Relaxed structures from a DFT study of vanadium (V, which isn't a vacancy) on Ni's site in NiSi2 (Fm-3m)

They can include metastable forms and reference structures, such as a clean host or a free molecule. Learned potentials proposed many of the starting structures, and made any amorphous part.

A periodic cell (Ni31Si64V, net moment 1.6 μB), relaxed in r2SCAN:
96
Lattice="0 0 10.772 10.772 0 0 0 10.772 0" pbc="T T T"
Ni 0 0 0
V 5.386 0 0
Ni 2.641 2.745 0
Ni 8.131 2.745 0
Ni 0 5.386 0
Ni 5.386 5.386 0
Ni 2.641 8.027 0
Ni 8.131 8.027 0
Si 1.351 1.351 1.351
Si 3.999 1.386 1.386
Si 6.772 1.386 1.386
Si 9.421 1.351 1.351
Si 4.035 4.035 1.351
Si 6.737 4.035 1.351
Si 1.329 4.057 1.354
Si 9.443 4.057 1.354
Si 1.329 6.715 1.354
Si 4.035 6.737 1.351
Si 6.737 6.737 1.351
Si 9.443 6.715 1.354
Si 1.351 9.421 1.351
Si 3.999 9.385 1.386
Si 6.772 9.385 1.386
Si 9.421 9.421 1.351
Ni 2.641 0 2.745
Ni 8.131 0 2.745
Ni 0 2.697 2.697
Ni 5.386 2.745 2.745
Ni 2.689 5.386 2.697
Ni 8.083 5.386 2.697
Ni 5.386 8.027 2.745
Ni 0 8.075 2.697
Si 4.035 1.351 4.035
Si 6.737 1.351 4.035
Si 1.346 4.04 4.04
Si 9.426 4.04 4.04
Si 1.346 6.732 4.04
Si 9.426 6.732 4.04
Si 4.035 9.421 4.035
Si 6.737 9.421 4.035
Si 1.329 1.354 4.057
Si 9.443 1.354 4.057
Si 4.032 4.057 4.057
Si 6.74 4.057 4.057
Si 4.032 6.715 4.057
Si 6.74 6.715 4.057
Si 1.329 9.418 4.057
Si 9.443 9.418 4.057
Ni 0 0 5.386
Ni 5.386 0 5.386
Ni 2.689 2.697 5.386
Ni 8.083 2.697 5.386
Ni 0 5.386 5.386
Ni 5.386 5.386 5.386
Ni 2.689 8.075 5.386
Ni 8.083 8.075 5.386
Si 1.329 1.354 6.715
Si 4.035 1.351 6.737
Si 6.737 1.351 6.737
Si 9.443 1.354 6.715
Si 1.346 4.04 6.732
Si 9.426 4.04 6.732
Si 4.032 4.057 6.715
Si 6.74 4.057 6.715
Si 1.346 6.732 6.732
Si 4.032 6.715 6.715
Si 6.74 6.715 6.715
Si 9.426 6.732 6.732
Si 1.329 9.418 6.715
Si 4.035 9.421 6.737
Si 6.737 9.421 6.737
Si 9.443 9.418 6.715
Ni 2.641 0 8.027
Ni 8.131 0 8.027
Ni 5.386 2.745 8.027
Ni 5.386 8.027 8.027
Ni 0 2.697 8.075
Ni 2.689 5.386 8.075
Ni 8.083 5.386 8.075
Ni 0 8.075 8.075
Si 1.351 1.351 9.421
Si 3.999 1.386 9.385
Si 6.772 1.386 9.385
Si 9.421 1.351 9.421
Si 4.035 4.035 9.421
Si 6.737 4.035 9.421
Si 1.329 4.057 9.418
Si 9.443 4.057 9.418
Si 1.329 6.715 9.418
Si 4.035 6.737 9.421
Si 6.737 6.737 9.421
Si 9.443 6.715 9.418
Si 1.351 9.421 9.421
Si 3.999 9.385 9.385
Si 6.772 9.385 9.385
Si 9.421 9.421 9.421

A periodic cell (Ni31Si64V, net moment 1.2 μB), relaxed in RPBE:
96
Lattice="0 0 10.9571 10.9571 0 0 0 10.9571 0" pbc="T T T"
Ni 0 0 0
V 5.479 0 0
Ni 2.689 2.79 0
Ni 8.268 2.79 0
Ni 0 5.479 0
Ni 5.479 5.479 0
Ni 2.689 8.167 0
Ni 8.268 8.167 0
Si 1.377 1.373 1.373
Si 4.073 1.405 1.405
Si 6.884 1.405 1.405
Si 9.58 1.373 1.373
Si 1.352 4.126 1.379
Si 4.106 4.102 1.373
Si 6.851 4.102 1.373
Si 9.605 4.126 1.379
Si 1.352 6.831 1.379
Si 9.605 6.831 1.379
Si 4.106 6.855 1.373
Si 6.851 6.855 1.373
Si 1.377 9.584 1.373
Si 4.073 9.552 1.405
Si 6.884 9.552 1.405
Si 9.58 9.584 1.373
Ni 0 2.74 2.74
Ni 2.738 5.479 2.74
Ni 8.219 5.479 2.74
Ni 0 8.217 2.74
Ni 2.689 0 2.79
Ni 8.268 0 2.79
Ni 5.479 2.79 2.79
Ni 5.479 8.167 2.79
Si 1.352 1.379 4.126
Si 4.106 1.373 4.102
Si 6.851 1.373 4.102
Si 9.605 1.379 4.126
Si 1.37 4.109 4.109
Si 4.1 4.126 4.126
Si 6.857 4.126 4.126
Si 9.587 4.109 4.109
Si 1.37 6.848 4.109
Si 4.1 6.831 4.126
Si 6.857 6.831 4.126
Si 9.587 6.848 4.109
Si 1.352 9.578 4.126
Si 4.106 9.584 4.102
Si 6.851 9.584 4.102
Si 9.605 9.578 4.126
Ni 0 0 5.479
Ni 5.479 0 5.479
Ni 2.738 2.74 5.479
Ni 8.219 2.74 5.479
Ni 0 5.479 5.479
Ni 5.479 5.479 5.479
Ni 2.738 8.217 5.479
Ni 8.219 8.217 5.479
Si 1.352 1.379 6.831
Si 9.605 1.379 6.831
Si 1.37 4.109 6.848
Si 4.1 4.126 6.831
Si 6.857 4.126 6.831
Si 9.587 4.109 6.848
Si 1.37 6.848 6.848
Si 4.1 6.831 6.831
Si 6.857 6.831 6.831
Si 9.587 6.848 6.848
Si 1.352 9.578 6.831
Si 9.605 9.578 6.831
Si 4.106 1.373 6.855
Si 6.851 1.373 6.855
Si 4.106 9.584 6.855
Si 6.851 9.584 6.855
Ni 2.689 0 8.167
Ni 8.268 0 8.167
Ni 0 2.74 8.217
Ni 5.479 2.79 8.167
Ni 2.738 5.479 8.217
Ni 8.219 5.479 8.217
Ni 0 8.217 8.217
Ni 5.479 8.167 8.167
Si 1.377 1.373 9.584
Si 4.073 1.405 9.552
Si 6.884 1.405 9.552
Si 9.58 1.373 9.584
Si 1.352 4.126 9.578
Si 4.106 4.102 9.584
Si 6.851 4.102 9.584
Si 9.605 4.126 9.578
Si 1.352 6.831 9.578
Si 9.605 6.831 9.578
Si 4.106 6.855 9.584
Si 6.851 6.855 9.584
Si 1.377 9.584 9.584
Si 4.073 9.552 9.552
Si 6.884 9.552 9.552
Si 9.58 9.584 9.584
